Relaxed surfaces of Mg4NiCo (F-43m)

Miller indices refer to the conventional cell with roughly a = 11.7 Å. A slab's termination, or an adsorbate's site, needn't be the most stable one. Unless it was free, the lattice is the bulk crystal's, which may come from another functional.

A (111) slab (8 Co, 32 Mg and 8 Ni atoms, net moment 11.3 μB), relaxed in r2SCAN with the first 20 atoms held:
48
Lattice="8.3392 0 0 -4.1696 7.222 0 0 0 27.37" pbc="T T F"
Ni 0 4.815 11.34
Mg 0 1.874 11.677
Mg -2.547 6.285 11.677
Mg 2.547 6.285 11.677
Co 2.953 1.705 11.797
Co 5.386 1.705 11.797
Co 4.17 3.812 11.797
Mg -1.596 3.893 13.401
Mg 1.596 3.893 13.401
Mg 0 6.658 13.401
Mg 4.17 2.407 13.969
Mg 1.623 0.937 14.327
Mg 6.717 0.937 14.327
Mg 4.17 5.348 14.327
Ni 4.17 0.765 15.826
Ni 2.747 3.229 15.826
Ni 5.592 3.229 15.826
Mg 0 2.971 16.008
Mg -1.596 5.736 16.008
Mg 1.596 5.736 16.008
Mg 0 4.815 6.862
Mg 4.17 0.471 7.701
Mg 2.493 3.375 7.701
Mg 5.846 3.375 7.701
Ni 0 3.332 8.907
Ni -1.284 5.556 8.907
Ni 1.284 5.556 8.907
Mg 1.572 0.907 9.205
Mg 6.768 0.907 9.205
Mg 4.17 5.407 9.205
Co 4.17 2.407 9.714
Mg -1.974 3.675 10.443
Mg 1.974 3.675 10.443
Mg 0 7.093 10.443
Co 0 0 16.665
Mg 2.246 1.297 17.256
Mg 6.093 1.297 17.256
Mg 4.17 4.629 17.256
Co 0 1.4 18.6
Mg -1.589 3.897 18.565
Mg 1.589 3.897 18.565
Co -2.957 6.522 18.6
Co 2.957 6.522 18.6
Mg 0 6.65 18.565
Ni 4.17 2.407 18.69
Mg 2.273 1.312 20.132
Mg 6.066 1.312 20.132
Mg 4.17 4.597 20.132

A (111) slab (16 Co, 64 Mg and 16 Ni atoms, net moment 22.1 μB), relaxed in r2SCAN with the first 40 atoms held:
96
Lattice="8.3392 0 0 0 14.4439 0 0 0 27.9379" pbc="T T F"
Ni 0 4.815 11.34
Ni 4.17 12.037 11.34
Mg 0 1.874 11.677
Mg 2.547 6.285 11.677
Mg 5.792 6.285 11.677
Mg 4.17 9.095 11.677
Mg 1.623 13.507 11.677
Mg 6.717 13.507 11.677
Co 2.953 1.705 11.797
Co 5.386 1.705 11.797
Co 4.17 3.812 11.797
Co 1.216 8.927 11.797
Co 7.123 8.927 11.797
Co 0 11.034 11.797
Mg 1.596 3.893 13.401
Mg 6.743 3.893 13.401
Mg 0 6.658 13.401
Mg 2.573 11.115 13.401
Mg 5.766 11.115 13.401
Mg 4.17 13.88 13.401
Mg 4.17 2.407 13.969
Mg 0 9.629 13.969
Mg 1.623 0.937 14.327
Mg 6.717 0.937 14.327
Mg 4.17 5.348 14.327
Mg 2.547 8.159 14.327
Mg 5.792 8.159 14.327
Mg 0 12.57 14.327
Ni 4.17 0.765 15.826
Ni 2.747 3.229 15.826
Ni 5.592 3.229 15.826
Ni 0 7.987 15.826
Ni 1.422 10.451 15.826
Ni 6.917 10.451 15.826
Mg 0 2.971 16.008
Mg 1.596 5.736 16.008
Mg 6.743 5.736 16.008
Mg 4.17 10.193 16.008
Mg 2.573 12.958 16.008
Mg 5.766 12.958 16.008
Mg 0 4.82 6.858
Mg 4.17 0.21 7.67
Mg 2.495 3.352 7.692
Mg 5.845 3.352 7.692
Mg 0 7.718 7.68
Mg 1.906 10.737 7.664
Mg 6.433 10.737 7.664
Ni 0 3.325 8.897
Ni 1.282 5.555 8.901
Ni 7.057 5.555 8.901
Ni 4.17 10.618 9.034
Ni 2.938 12.749 9.03
Ni 5.401 12.749 9.03
Mg 1.584 0.883 9.191
Mg 6.755 0.883 9.191
Mg 4.17 5.41 9.188
Mg 2.59 8.159 9.196
Mg 5.749 8.159 9.196
Mg 0 12.593 9.191
Co 4.17 2.39 9.698
Co 0 9.647 9.67
Mg 1.977 3.669 10.435
Mg 6.362 3.669 10.435
Mg 0 7.103 10.43
Mg 2.167 10.884 10.476
Mg 6.172 10.884 10.476
Mg 4.17 14.345 10.48
Co 0 14.417 16.532
Co 4.17 7.208 16.634
Mg 2.183 1.282 17.203
Mg 6.157 1.282 17.203
Mg 1.979 8.488 17.233
Mg 6.361 8.488 17.233
Mg 0 11.896 17.185
Mg 4.17 4.656 17.259
Ni 0 9.686 18.425
Ni 4.17 2.325 18.503
Mg 1.577 3.882 18.532
Mg 6.762 3.882 18.532
Mg 0 6.644 18.505
Mg 2.578 11.143 18.498
Mg 5.762 11.143 18.498
Mg 4.17 13.891 18.502
Co 1.194 13.783 18.567
Co 7.145 13.783 18.567
Co 0 1.404 18.686
Co 2.993 6.532 18.718
Co 5.346 6.532 18.718
Co 4.17 8.586 18.714
Mg 0 11.848 20.03
Mg 2.309 1.306 20.082
Mg 6.03 1.306 20.082
Mg 4.17 4.293 20.132
Mg 1.67 8.698 20.093
Mg 6.669 8.698 20.093
Mg 4.17 7.215 20.964

A (100) slab (8 Co, 32 Mg and 8 Ni atoms, net moment 11.7 μB), relaxed in r2SCAN with the first 19 atoms held:
48
Lattice="8.3392 0 0 0 8.3392 0 0 0 25.4326" pbc="T T F"
Co 4.17 2.953 10.656
Co 4.17 5.386 10.656
Mg 4.17 0 10.862
Mg 1.596 1.596 11.516
Mg 6.743 1.596 11.516
Mg 1.596 6.743 11.516
Mg 6.743 6.743 11.516
Mg 0 4.17 12.17
Co 2.953 4.17 12.376
Co 5.386 4.17 12.376
Mg 4.17 1.99 13.057
Mg 4.17 6.349 13.057
Ni 2.747 0 13.458
Ni 5.592 0 13.458
Mg 0 0 13.773
Mg 1.623 2.547 14.464
Mg 6.717 2.547 14.464
Mg 1.623 5.792 14.464
Mg 6.717 5.792 14.464
Mg 0 2.098 6.844
Mg 0 6.241 6.844
Ni 1.208 4.17 7.783
Ni 7.131 4.17 7.783
Mg 4.17 4.17 7.975
Mg 2.52 1.721 8.588
Mg 5.819 1.721 8.588
Mg 2.52 6.619 8.588
Mg 5.819 6.619 8.588
Mg 0 0 9.27
Ni 0 2.628 9.337
Ni 0 5.711 9.337
Mg 1.914 4.17 10.069
Mg 6.425 4.17 10.069
Mg 4.17 4.17 15.203
Ni 4.17 1.341 15.455
Ni 4.17 6.998 15.455
Mg 2.057 0 15.809
Mg 6.282 0 15.809
Co 0 1.398 16.677
Mg 0 4.17 16.73
Co 0 6.941 16.677
Mg 2.491 2.48 17.378
Mg 5.849 2.48 17.378
Mg 2.491 5.859 17.378
Mg 5.849 5.859 17.378
Mg 4.17 0 17.865
Co 1.199 0 18.129
Co 7.14 0 18.129

A (311) slab (12 Co, 48 Mg and 12 Ni atoms, net moment 16.9 μB), relaxed in r2SCAN with the first 24 atoms held:
72
Lattice="8.3392 0 0 -4.1696 13.829 0 0 0 24.2047" pbc="T T F"
Mg -1.623 11.104 10.716
Mg 1.623 11.104 10.716
Mg -2.179 8.2 10.903
Mg 2.179 8.2 10.903
Co 0 6.81 11
Mg 0 1.314 11.064
Ni 4.17 9.658 11.146
Mg 2.573 5.215 11.199
Mg 5.766 5.215 11.199
Co 0 9.01 12.037
Mg 4.17 12.277 12.033
Mg 2.547 0.21 12.1
Mg 5.792 0.21 12.1
Ni 1.422 2.943 12.276
Ni 6.917 2.943 12.276
Mg 4.17 2.809 12.561
Mg 0 4.915 12.761
Mg 4.17 7.264 12.888
Co -1.216 7.176 13.075
Co 1.216 7.176 13.075
Mg -2.573 9.871 13.394
Mg 2.573 9.871 13.394
Ni 0 0.799 13.489
Mg 0 11.593 13.483
Mg 2.392 0.632 7.117
Mg 5.917 0.622 7.133
Mg 4.172 7.837 7.172
Mg 1.683 3.512 7.331
Mg 6.675 3.49 7.34
Co 4.149 13.23 7.543
Mg -1.767 11.332 7.675
Mg 1.746 11.319 7.677
Ni 4.161 2.339 7.881
Co 0.032 1.521 8.398
Mg 4.177 4.813 8.506
Mg -1.658 6.6 8.569
Mg 1.664 6.605 8.567
Ni 2.876 9.161 8.823
Ni 5.457 9.166 8.826
Mg -0.005 9.122 8.985
Mg 4.162 11.25 9.216
Co -2.856 13.527 9.399
Mg -0.016 13.529 9.379
Co 2.819 13.489 9.422
Ni 4.171 7.15 9.685
Mg 2.563 2.3 9.905
Mg 5.797 2.276 9.887
Mg -0.002 4.082 9.947
Mg 2.559 4.872 14.225
Mg 5.781 4.871 14.224
Mg 2.111 1.929 14.4
Mg 6.229 1.929 14.399
Co 4.169 0.293 14.642
Mg 0 8.852 14.606
Ni 0 3.329 14.708
Mg -2.507 12.808 14.808
Mg 2.507 12.809 14.809
Mg 0 5.951 15.506
Ni 1.601 10.491 15.65
Ni -1.6 10.491 15.651
Co 4.171 2.92 15.813
Mg 2.514 7.917 15.789
Mg 5.825 7.916 15.786
Mg 4.17 10.548 16.097
Mg 0.001 1.059 16.272
Co 3.004 1 16.539
Co 5.338 0.999 16.537
Mg 0.001 12.259 16.68
Mg 1.711 3.537 16.798
Mg 6.628 3.536 16.799
Mg 4.169 5.448 16.764
Ni 0.001 9.53 16.972

A (110) slab (12 Co, 48 Mg and 12 Ni atoms, net moment 17 μB), relaxed in r2SCAN with the first 30 atoms held:
72
Lattice="8.3392 0 0 0 11.7934 0 0 0 26.6228" pbc="T T F"
Co 0 0.86 11.124
Ni 4.17 1.943 11.33
Mg 1.596 5.897 11.503
Mg 6.743 5.897 11.503
Mg 2.547 8.845 11.53
Mg 5.792 8.845 11.53
Mg 4.17 4.356 11.898
Mg 0 10.253 12.086
Mg 2.573 0 12.48
Mg 5.766 0 12.48
Mg 1.623 2.948 12.454
Mg 6.717 2.948 12.454
Ni 0 7.839 12.654
Co 4.17 6.757 12.86
Mg 0 0.654 14.077
Mg 4.17 2.258 14.077
Co 2.953 5.037 14.077
Co 5.386 5.037 14.077
Mg 0 5.243 14.077
Mg 1.99 7.438 14.077
Mg 6.349 7.438 14.077
Mg 4.17 9.536 14.077
Ni 1.422 9.851 14.077
Ni 6.917 9.851 14.077
Co 4.17 6.757 15.293
Ni 0 7.839 15.499
Mg 2.573 0 15.673
Mg 5.766 0 15.673
Mg 1.623 2.948 15.699
Mg 6.717 2.948 15.699
Mg 0 10.338 7.415
Mg 2.639 0.126 7.502
Mg 5.7 0.126 7.502
Mg 1.615 2.903 7.522
Mg 6.724 2.903 7.522
Mg 4.17 4.557 7.581
Ni 0 7.82 7.639
Mg 2.487 8.827 8.287
Mg 5.852 8.827 8.287
Mg 1.518 5.903 8.393
Mg 6.821 5.903 8.393
Ni 4.17 2.178 8.487
Co 0 0.854 8.685
Ni 2.853 4.027 9.71
Ni 5.486 4.027 9.71
Co 1.185 10.891 9.784
Co 7.154 10.891 9.784
Mg 4.17 6.538 9.935
Mg 4.17 11.055 9.944
Mg 2.193 1.55 9.968
Mg 6.146 1.55 9.968
Mg 0 3.632 9.96
Mg 0 8.207 10.024
Mg 0 10.298 15.996
Mg 4.17 4.327 16.083
Mg 2.552 8.811 16.606
Mg 5.788 8.811 16.606
Mg 1.568 5.871 16.691
Mg 6.771 5.871 16.691
Ni 4.17 1.958 16.804
Co 0 0.969 17.053
Ni 2.91 3.925 18.029
Ni 5.429 3.925 18.029
Co 1.255 10.919 18.1
Co 7.084 10.919 18.1
Mg 4.17 6.297 18.196
Mg 0 8.43 18.18
Mg 4.17 10.902 18.172
Mg 0 3.566 18.298
Mg 2.355 1.534 18.518
Mg 5.984 1.534 18.518
Co 0 0.574 19.305
